Relaxed point defects in Zn3MgS4 (P-43m)

Each is one defect in a periodic cell, named by the atoms that it adds and removes. Nearby atoms may have rearranged, and its site needn't be the most stable one. Unless it was free, the lattice is the bulk crystal's, which may come from another functional.

P in place of one S atom (Mg8PS31Zn24, charge +1), relaxed in r2SCAN+rVV10:
64
Lattice="10.8781 0 0 0 10.8781 0 0 0 10.8781" pbc="T T T"
Mg 5.47 0.012 0.012
Zn 8.075 8.118 0.005
Mg 10.361 0.123 0.122
Zn 2.801 8.253 0.161
P 1.673 0.891 0.893
S 9.487 4.039 1.322
S 6.847 1.415 1.414
S 4.015 4.023 1.371
S 6.828 6.744 1.393
S 1.397 6.869 1.4
S 4.273 9.404 1.489
S 9.345 9.387 1.481
Zn 5.412 2.722 2.72
Zn 2.725 5.438 2.683
Zn 8.176 5.408 2.713
Zn 2.809 10.785 2.65
Zn 10.657 2.814 2.814
Zn 5.528 8.031 2.812
Zn 0.001 8.151 2.751
Zn 8.055 10.835 2.77
S 9.487 1.323 4.039
S 4.017 1.375 4.023
S 1.393 3.955 3.954
S 6.844 4.032 4.032
S 1.42 9.474 4.028
S 4.017 6.792 4.081
S 9.492 6.8 4.058
S 6.794 9.454 4.137
Zn 2.724 2.684 5.437
Zn 8.176 2.714 5.409
Mg 0.045 5.383 5.382
Mg 5.465 5.434 5.434
Zn 8.162 8.135 5.438
Zn 2.72 8.182 5.435
Mg 0.078 10.87 5.435
Mg 5.346 10.858 5.468
S 6.826 1.394 6.742
S 4.018 4.081 6.791
S 9.494 4.059 6.8
S 1.39 6.819 6.818
S 6.824 6.848 6.847
S 9.483 9.524 6.816
S 1.395 1.401 6.869
S 3.952 9.502 6.918
Zn 10.566 7.862 7.861
Zn 5.529 2.814 8.031
Zn 8.073 0.006 8.117
Zn 8.162 5.439 8.133
Zn 0.002 2.751 8.152
Zn 2.72 5.436 8.18
Zn 5.407 8.164 8.164
Zn 2.801 0.162 8.251
S 4.273 1.489 9.403
S 9.344 1.481 9.385
S 1.421 4.031 9.474
S 6.795 4.139 9.455
S 9.483 6.816 9.523
S 3.951 6.918 9.502
S 6.828 9.473 9.473
S 1.641 10.181 10.179
Zn 2.807 2.648 10.783
Zn 8.055 2.771 10.834
Mg 0.078 5.437 10.869
Mg 5.346 5.469 10.858

P in place of one S atom (Mg8PS31Zn24, charge +3), relaxed in r2SCAN+rVV10:
64
Lattice="10.8781 0 0 0 10.8781 0 0 0 10.8781" pbc="T T T"
Mg 5.495 -0.001 0.036
Zn 2.731 8.106 0.01
Mg 5.533 5.469 0.052
Mg 10.784 5.535 0.134
Zn 8.221 8.119 0.052
Zn 7.982 2.91 0.166
P 0.541 2.016 0.368
S 6.826 1.39 1.445
S 1.42 6.847 1.426
S 6.801 6.93 1.438
S 4.031 9.495 1.359
S 9.527 9.468 1.445
S 4.148 4.065 1.476
S 9.224 4.322 1.464
Zn 10.668 2.873 2.511
Zn 8.179 0.002 2.741
Zn 2.715 5.449 2.747
Zn 5.51 2.699 2.803
Zn 0 8.109 2.765
Zn 5.43 8.205 2.761
Zn 8.003 5.601 2.895
Zn 3.007 10.566 3.033
S 1.35 3.957 3.893
S 9.544 1.437 3.955
S 4.019 1.411 4.071
S 6.83 4.035 4.147
S 4.055 6.827 4.052
S 9.497 6.848 4.128
S 1.367 9.472 4.094
S 6.844 9.519 4.069
Mg 10.876 0.074 5.417
Zn 2.618 2.724 5.398
Zn 8.267 2.722 5.407
Mg 0.007 5.325 5.368
Zn 2.739 8.137 5.441
Mg 5.479 0.046 5.458
Mg 5.433 5.441 5.472
Zn 8.153 8.172 5.451
S 6.948 1.402 6.841
S 4.012 3.982 6.826
S 1.387 6.749 6.763
S 6.842 6.839 6.847
S 4.105 9.457 6.802
S 9.553 9.486 6.82
S 1.393 1.394 6.881
S 9.53 4.021 6.897
Zn 3.037 5.718 7.873
Zn 7.933 10.566 7.931
Zn 5.517 2.713 8.104
Zn 10.853 2.654 8.14
Zn 0.014 8.063 8.092
Zn 2.757 10.832 8.079
Zn 8.171 5.455 8.153
Zn 5.469 8.149 8.178
S 1.519 9.326 9.332
S 4.166 1.299 9.381
S 6.811 4.065 9.45
S 4.09 6.799 9.527
S 9.509 6.833 9.467
S 6.862 9.445 9.548
S 9.678 1.596 9.983
S 1.242 3.653 10.015
Zn 3.334 2.901 10.65
Mg 0.032 10.452 10.692

P in place of one S atom (Mg8PS31Zn24, charge +2, atomic moments summing to 0.5 μB), relaxed in r2SCAN+rVV10:
64
Lattice="10.8781 0 0 0 10.8781 0 0 0 10.8781" pbc="T T T"
Zn 8.072 8.114 0.016
Zn 2.86 8.149 0.184
P 1.849 0.766 0.765
S 9.481 4.054 1.336
S 6.829 1.411 1.409
S 3.979 3.997 1.362
S 6.809 6.757 1.396
S 1.393 6.858 1.399
S 4.267 9.409 1.48
S 9.372 9.397 1.488
Zn 5.398 2.712 2.711
Zn 2.723 5.439 2.686
Zn 8.142 5.418 2.717
Zn 2.784 10.694 2.724
Zn 5.541 8.051 2.829
Zn 10.868 8.113 2.759
Zn 8.067 10.867 2.754
Zn 10.557 2.986 2.984
S 3.977 1.363 3.995
S 1.401 4.009 4.008
S 6.818 4.024 4.023
S 9.483 1.337 4.051
S 4.025 6.795 4.064
S 9.469 6.797 4.063
S 1.392 9.442 4.051
S 6.817 9.478 4.12
Zn 2.723 2.686 5.438
Zn 8.145 2.718 5.416
Mg 0.034 5.425 5.424
Mg 5.458 5.434 5.431
Zn 8.15 8.143 5.441
Zn 2.738 8.157 5.436
Mg 0.06 10.871 5.441
Mg 5.356 10.87 5.44
S 6.811 1.397 6.754
S 4.025 4.067 6.792
S 9.471 4.063 6.796
S 1.401 6.841 6.841
S 6.824 6.843 6.841
S 9.476 9.529 6.825
S 1.392 1.401 6.857
S 3.983 9.49 6.889
Zn 10.554 7.86 7.858
Zn 5.543 2.832 8.046
Zn 8.072 0.018 8.113
Zn 2.86 0.186 8.146
Zn 10.869 2.76 8.115
Zn 8.152 5.443 8.14
Zn 2.737 5.435 8.158
Zn 5.431 8.161 8.159
S 4.27 1.482 9.403
S 9.373 1.488 9.397
S 1.394 4.05 9.444
S 6.818 4.122 9.476
S 9.477 6.826 9.528
S 3.983 6.891 9.488
S 6.847 9.47 9.469
S 1.737 10.132 10.129
Zn 2.789 2.72 10.695
Mg 10.365 10.803 10.804
Mg 5.497 -0.001 10.875
Zn 8.068 2.756 10.865
Mg 0.06 5.441 10.87
Mg 5.356 5.441 10.867

P in place of one S atom (Mg16PS63Zn48, charge -1), relaxed in r2SCAN+rVV10:
128
Lattice="10.8781 10.8781 0 10.8781 0 -10.8781 0 10.8781 -10.8781" pbc="T T T"
Zn 13.551 13.547 -21.702
P 12.248 12.248 -20.391
S 14.946 14.945 -20.362
S 17.707 17.708 -20.359
S 20.337 20.337 -20.361
Zn 13.539 10.929 -19.087
Zn 10.937 13.548 -19.089
Zn 10.884 8.179 -19.031
Zn 8.181 10.887 -19.031
Zn 16.294 13.601 -19.03
Zn 13.603 16.296 -19.032
Zn 19.032 16.318 -19.031
Zn 16.321 19.035 -19.031
S 12.28 9.468 -17.693
S 9.473 12.283 -17.696
S 14.943 12.268 -17.69
S 12.271 14.946 -17.689
S 17.711 14.929 -17.703
S 14.929 17.714 -17.704
S 20.362 17.709 -17.708
S 17.71 20.365 -17.709
Mg 10.872 5.44 -16.311
Zn 8.161 8.163 -16.319
Zn 13.589 8.156 -16.32
Mg 5.44 10.874 -16.312
Mg 10.881 10.882 -16.341
Mg 16.315 10.877 -16.316
Zn 8.159 13.589 -16.323
Zn 13.603 13.602 -16.341
Zn 19.033 13.603 -16.316
Mg 10.878 16.316 -16.316
Mg 16.319 16.321 -16.31
Zn 13.603 19.036 -16.316
S 12.267 6.831 -14.924
S 9.488 9.488 -14.923
S 14.923 9.48 -14.921
S 6.832 12.269 -14.926
S 12.272 12.272 -14.929
S 17.706 12.275 -14.927
S 9.482 14.923 -14.922
S 14.927 14.928 -14.919
S 20.361 14.922 -14.92
S 12.274 17.708 -14.927
S 17.714 17.716 -14.917
S 14.922 20.364 -14.921
Zn 10.887 2.726 -13.575
Zn 8.161 5.439 -13.593
Zn 13.589 5.437 -13.599
Zn 5.438 8.164 -13.592
Zn 10.875 8.155 -13.6
Zn 2.724 10.888 -13.575
Zn 8.154 10.875 -13.6
Zn 13.593 10.88 -13.607
Zn 19.028 10.883 -13.606
Zn 5.439 13.59 -13.6
Zn 10.881 13.593 -13.607
Zn 16.32 13.604 -13.601
Zn 8.161 16.314 -13.598
Zn 13.602 16.321 -13.6
Zn 10.883 19.03 -13.606
S 12.286 4.06 -12.285
S 9.491 6.829 -12.264
S 14.926 6.833 -12.274
S 6.829 9.491 -12.264
S 12.27 9.486 -12.27
S 17.705 9.485 -12.272
S 4.062 12.285 -12.286
S 9.486 12.269 -12.269
S 14.926 12.269 -12.271
S 20.339 12.271 -12.294
S 6.834 14.926 -12.273
S 12.269 14.926 -12.271
S 17.71 14.924 -12.269
S 9.486 17.705 -12.271
S 14.924 17.71 -12.269
S 12.27 20.341 -12.293
Zn 8.181 2.726 -10.87
Mg 5.44 5.441 -10.879
Mg 10.884 5.41 -10.871
Zn 13.594 8.15 -10.879
Zn 2.724 8.181 -10.871
Zn 8.155 8.156 -10.883
Mg 5.409 10.883 -10.87
Mg 10.878 10.877 -10.876
Mg 16.321 10.88 -10.873
Zn 8.149 13.593 -10.878
Zn 13.6 13.6 -10.884
Mg 10.88 16.32 -10.873
S 9.471 4.059 -9.47
S 6.831 6.831 -9.487
S 12.273 6.827 -9.483
S 4.056 9.47 -9.469
S 9.485 9.485 -9.485
S 14.924 9.483 -9.485
S 6.826 12.273 -9.483
S 12.273 12.273 -9.483
S 17.712 12.272 -9.484
S 9.482 14.924 -9.484
S 14.924 14.924 -9.484
S 12.27 17.712 -9.483
Zn 5.447 2.719 -8.16
Zn 2.718 5.446 -8.159
Zn 8.158 5.438 -8.169
Zn 5.437 8.158 -8.169
Zn 10.881 8.15 -8.164
Zn 8.149 10.88 -8.163
Zn 13.6 10.875 -8.157
Zn 10.875 13.6 -8.156
S 6.829 4.05 -6.829
S 4.05 6.828 -6.828
S 9.483 6.833 -6.831
S 6.832 9.483 -6.831
S 12.269 9.486 -6.83
S 9.484 12.269 -6.83
S 14.926 12.27 -6.83
S 12.269 14.926 -6.829
Zn 2.718 2.719 -5.433
Mg 5.439 5.438 -5.437
Zn 8.16 8.16 -5.446
Mg 10.88 10.881 -5.432
S 4.048 4.048 -4.048
S 6.834 6.832 -4.046
S 9.483 9.483 -4.049
S 12.271 12.273 -4.043
Zn 5.437 8.159 -2.72
Mg 5.439 5.439 0.002
Zn 8.151 8.151 0.001
Mg 10.858 10.86 -0.015

P in place of one S atom (Mg16PS63Zn48, atomic moments summing to 0.5 μB), relaxed in r2SCAN+rVV10:
128
Lattice="10.8781 10.8781 0 10.8781 0 -10.8781 0 10.8781 -10.8781" pbc="T T T"
Zn 19.043 19.045 -21.746
S 14.9 14.909 -20.381
S 17.709 17.711 -20.361
P 12.353 12.357 -20.276
S 20.374 20.373 -20.338
S 12.271 9.454 -17.683
S 9.458 12.277 -17.678
S 14.908 12.255 -17.72
S 12.251 14.921 -17.717
S 17.689 14.91 -17.724
S 14.917 17.698 -17.721
S 20.35 17.696 -17.71
S 17.705 20.357 -17.713
Mg 10.875 10.875 -16.323
Zn 13.584 13.59 -16.337
Mg 16.311 16.311 -16.321
Zn 19.033 19.034 -16.319
S 12.272 6.835 -14.921
S 9.48 9.482 -14.925
S 14.925 9.481 -14.918
S 6.835 12.274 -14.921
S 12.268 12.27 -14.928
S 17.708 12.275 -14.925
S 9.478 14.93 -14.915
S 14.914 14.911 -14.938
S 20.35 14.92 -14.933
S 12.273 17.712 -14.924
S 17.706 17.706 -14.929
S 14.924 20.354 -14.933
Zn 10.874 8.157 -13.601
Zn 16.33 8.171 -13.591
Zn 8.156 10.874 -13.601
Zn 13.591 10.875 -13.604
Zn 19.041 10.892 -13.595
Zn 10.875 13.593 -13.604
Zn 16.31 13.597 -13.604
Zn 13.597 16.306 -13.608
Zn 19.034 16.316 -13.601
Zn 10.891 19.043 -13.595
Zn 16.319 19.034 -13.602
S 12.271 4.078 -12.302
S 9.482 6.831 -12.274
S 14.93 6.84 -12.276
S 6.828 9.485 -12.273
S 12.267 9.484 -12.276
S 17.722 9.498 -12.26
S 4.076 12.272 -12.304
S 9.483 12.268 -12.274
S 14.918 12.269 -12.276
S 20.371 12.295 -12.264
S 6.836 14.931 -12.275
S 12.269 14.918 -12.277
S 17.705 14.921 -12.279
S 9.497 17.724 -12.26
S 14.927 17.697 -12.283
S 12.299 20.369 -12.265
Zn 8.153 2.739 -10.867
Mg 5.443 5.438 -10.873
Mg 10.874 5.433 -10.878
Zn 2.74 8.141 -10.874
Zn 8.155 8.157 -10.885
Zn 13.592 8.157 -10.886
Mg 5.428 10.875 -10.877
Mg 10.876 10.876 -10.878
Mg 16.309 10.882 -10.873
Zn 8.153 13.592 -10.886
Zn 13.597 13.597 -10.882
Mg 10.88 16.308 -10.875
S 9.459 4.076 -9.476
S 6.834 6.836 -9.484
S 12.269 6.833 -9.488
S 4.068 9.453 -9.481
S 9.479 9.482 -9.488
S 14.916 9.481 -9.487
S 6.828 12.271 -9.489
S 12.271 12.273 -9.486
S 17.709 12.273 -9.484
S 9.478 14.917 -9.487
S 14.922 14.922 -9.483
S 12.271 17.708 -9.485
Zn 5.442 2.724 -8.156
Zn 10.83 2.701 -8.176
Zn 2.724 5.439 -8.157
Zn 13.585 5.425 -8.168
Zn 5.451 8.146 -8.151
Zn 10.875 8.156 -8.165
Zn 16.309 8.157 -8.16
Zn 2.688 10.816 -8.183
Zn 8.152 10.875 -8.167
Zn 13.597 10.879 -8.161
Zn 5.415 13.585 -8.174
Zn 10.878 13.597 -8.161
Zn 8.148 16.303 -8.161
Zn 8.151 0.014 -8.141
Zn 8.147 5.454 -8.149
Zn 0.006 8.142 -8.14
S 6.829 4.053 -6.827
S 4.052 6.828 -6.826
S 9.48 6.842 -6.826
S 6.834 9.484 -6.829
S 12.269 9.482 -6.839
S 9.481 12.269 -6.839
S 14.925 12.273 -6.833
S 12.271 14.924 -6.834
Zn 13.597 8.154 -5.452
Zn 8.149 13.596 -5.454
Mg 5.442 0.004 -5.437
Zn 2.724 2.725 -5.443
Zn 8.146 2.732 -5.427
Mg 0.002 5.438 -5.435
Mg 5.446 5.445 -5.433
Mg 10.869 5.441 -5.437
Zn 2.729 8.146 -5.428
Zn 8.163 8.172 -5.431
Mg 5.432 10.875 -5.441
Mg 10.88 10.881 -5.446
S 12.271 12.274 -4.05
S 4.05 4.053 -4.05
S 6.839 6.842 -4.04
S 9.494 9.496 -4.034
Zn 2.738 0.01 -2.736
Zn 0.008 2.738 -2.733
Zn 5.452 2.732 -2.734
Zn 2.73 5.454 -2.733
Zn 8.165 5.453 -2.711
Zn 2.688 2.691 -0.07
Mg 5.431 5.435 -0.003
Mg 10.861 10.856 -0.029
